Relaxed crystal structures

AgCdTiNbO6 (R3), relaxed in HSE06:
{"group": "R3", "cell": {"a": 5.423, "c": 13.856}, "sites": [["Ag", "3a", 0, 0, 0.268], ["Cd", "3a", 0, 0, 0.7873], ["Nb", "3a", 0, 0, 0.0221], ["Ti", "3a", 0, 0, 0.5245], ["O", "9b", 0.0733, 0.3316, 0.0909], ["O", "9b", 0.6649, 0.8949, 0.5889]]}

Li3AgNb4O12 (Im-3), relaxed in HSE06:
{"group": "Im-3", "cell": {"a": 7.56}, "sites": [["Ag", "2a", 0, 0, 0], ["Li", "6b", 0, 0.5, 0.5], ["Nb", "8c", 0.25, 0.25, 0.25], ["O", "24g", 0, 0.301, 0.1927]]}

Li3LaTi2Nb2O12 (Pn-3), relaxed in HSE06:
{"group": "Pn-3", "origin": 1, "cell": {"a": 7.537}, "sites": [["La", "2a", 0, 0, 0], ["Li", "6d", 0, 0.5, 0.5], ["Ti", "4b", 0.25, 0.25, 0.25], ["Nb", "4c", 0.75, 0.75, 0.75], ["O", "24h", 0.0015, 0.2913, 0.189]]}

Tl3PbNbO5 (Cm), relaxed in HSE06:
{"group": "Im", "cell": {"a": 9.66, "b": 3.944, "c": 9.549, "beta": 93.68}, "sites": [["Nb", "2a", 0, 0, 0], ["Pb", "2a", 0.2192, 0, 0.3933], ["Tl", "2a", 0.5933, 0, 0.1945], ["Tl", "2a", 0.8055, 0, 0.5796], ["Tl", "2a", 0.4058, 0, 0.7892], ["O", "2a", 0.4758, 0, 0.4862], ["O", "2a", 0.141, 0, 0.1497], ["O", "2a", 0.8469, 0, 0.1348], ["O", "2a", 0.8298, 0, 0.8396], ["O", "2a", 0.1303, 0, 0.8561]]}

LiCdTiNbO6 (Pc), relaxed in HSE06:
{"group": "Pn", "cell": {"a": 5.277, "b": 5.532, "c": 7.552, "beta": 89.92}, "sites": [["Cd", "2a", 0.99, 0.8021, 0.25], ["Li", "2a", -0.0127, 0.8576, 0.7508], ["Ti", "2a", -0.0154, 0.2587, 0.0089], ["Nb", "2a", 0.4916, 0.7305, -0.0065], ["O", "2a", 0.1186, 0.2224, 0.252], ["O", "2a", 0.9174, 0.2476, 0.7538], ["O", "2a", 0.7253, 0.0438, 0.0561], ["O", "2a", 0.7213, 0.0485, 0.4504], ["O", "2a", 0.3164, 0.4446, 0.9539], ["O", "2a", 0.3179, 0.4555, 0.5518]]}

LiHgTiNbO6 (Pc), relaxed in HSE06:
{"group": "Pn", "cell": {"a": 5.29, "b": 5.571, "c": 7.668, "beta": 89.89}, "sites": [["Hg", "2a", 0.995, 0.7687, 0.25], ["Li", "2a", -0.0073, 0.8696, 0.7498], ["Ti", "2a", -0.0165, 0.2531, 0.0058], ["Nb", "2a", 0.4968, 0.7389, -0.0136], ["O", "2a", 0.121, 0.2358, 0.2577], ["O", "2a", 0.9104, 0.2365, 0.763], ["O", "2a", 0.7385, 0.0208, 0.0656], ["O", "2a", 0.7333, 0.033, 0.4547], ["O", "2a", 0.2925, 0.4642, 0.9609], ["O", "2a", 0.2924, 0.4798, 0.5578]]}

Li3AgTa2Nb2O12 (Pn-3), relaxed in HSE06:
{"group": "Pn-3", "origin": 1, "cell": {"a": 7.568}, "sites": [["Ag", "2a", 0, 0, 0], ["Li", "6d", 0, 0.5, 0.5], ["Ta", "4b", 0.25, 0.25, 0.25], ["Nb", "4c", 0.75, 0.75, 0.75], ["O", "24h", -0.0003, 0.301, 0.1928]]}
